Relaxed crystal structures

RbLiCrO4 (P63), relaxed in r2SCAN:
{"group": "P6_3", "cell": {"a": 5.363, "c": 9.194}, "sites": [["Rb", "2a", 0, 0, 0], ["Li", "2b", "1/3", "2/3", 0.1844], ["Cr", "2b", "1/3", "2/3", 0.7964], ["O", "2b", "1/3", "2/3", 0.975], ["O", "6c", 0.037, 0.384, 0.7395]]}

KLiCrO4 (I222), relaxed in r2SCAN:
{"group": "I222", "cell": {"a": 5.014, "b": 6.431, "c": 6.772}, "sites": [["Cr", "2a", 0, 0, 0], ["Li", "2b", 0.5, 0, 0], ["K", "2c", 0, 0, 0.5], ["O", "8k", 0.2012, 0.1419, 0.136]]}

CsLiCrO4 (I-4), relaxed in r2SCAN:
{"group": "I-4", "cell": {"a": 7.224, "c": 4.949}, "sites": [["Cs", "2a", 0, 0, 0], ["Cr", "2c", 0, 0.5, 0.25], ["Li", "2d", 0, 0.5, 0.75], ["O", "8g", 0.0941, 0.3465, 0.4526]]}

LiSrAsO4 (I-4), relaxed in r2SCAN:
{"group": "I-4", "cell": {"a": 5.339, "c": 6.694}, "sites": [["As", "2a", 0, 0, 0], ["Sr", "2b", 0, 0, 0.5], ["Li", "2c", 0, 0.5, 0.25], ["O", "8g", 0.1556, 0.2071, 0.1459]]}

LiCaAsO4 (I-4), relaxed in r2SCAN:
{"group": "I-4", "cell": {"a": 5.179, "c": 6.383}, "sites": [["As", "2a", 0, 0, 0], ["Ca", "2b", 0, 0, 0.5], ["Li", "2c", 0, 0.5, 0.25], ["O", "8g", 0.1733, 0.2044, 0.1516]]}

NaLiMoO4 (I-4), relaxed in r2SCAN:
{"group": "I-4", "cell": {"a": 5.078, "c": 8.191}, "sites": [["Mo", "2a", 0, 0, 0], ["Na", "2b", 0, 0, 0.5], ["Li", "2c", 0, 0.5, 0.25], ["O", "8g", 0.1658, 0.237, 0.1203]]}

LiLaGeO4 (I-4), relaxed in r2SCAN:
{"group": "I-4", "cell": {"a": 5.268, "c": 6.551}, "sites": [["Ge", "2a", 0, 0, 0], ["La", "2b", 0, 0, 0.5], ["Li", "2c", 0, 0.5, 0.25], ["O", "8g", 0.1748, 0.2113, 0.1532]]}

LiAcTiO4 (P4/nmm), relaxed in r2SCAN:
{"group": "P4/nmm", "origin": 2, "cell": {"a": 3.784, "c": 12.541}, "sites": [["Li", "2a", 0.75, 0.25, 0], ["Ac", "2c", 0.25, 0.25, 0.623], ["Ti", "2c", 0.25, 0.25, 0.1955], ["O", "2c", 0.25, 0.25, 0.0545], ["O", "2c", 0.25, 0.25, 0.4188], ["O", "4f", 0.75, 0.25, 0.2333]]}

LiAcGeO4 (I-4), relaxed in r2SCAN:
{"group": "I-4", "cell": {"a": 5.374, "c": 6.751}, "sites": [["Ge", "2a", 0, 0, 0], ["Ac", "2b", 0, 0, 0.5], ["Li", "2c", 0, 0.5, 0.25], ["O", "8g", 0.1635, 0.2121, 0.1501]]}

LiBiGeO4 (I-4), relaxed in r2SCAN:
{"group": "I-4", "cell": {"a": 5.177, "c": 6.473}, "sites": [["Ge", "2a", 0, 0, 0], ["Bi", "2b", 0, 0, 0.5], ["Li", "2c", 0, 0.5, 0.25], ["O", "8g", 0.1829, 0.2103, 0.1554]]}

LiSrVO4 (I-4), relaxed in PBEsol:
{"group": "I-4", "cell": {"a": 5.335, "c": 6.619}, "sites": [["V", "2a", 0, 0, 0], ["Sr", "2b", 0, 0, 0.5], ["Li", "2c", 0, 0.5, 0.25], ["O", "8g", 0.162, 0.2056, 0.1499]]}
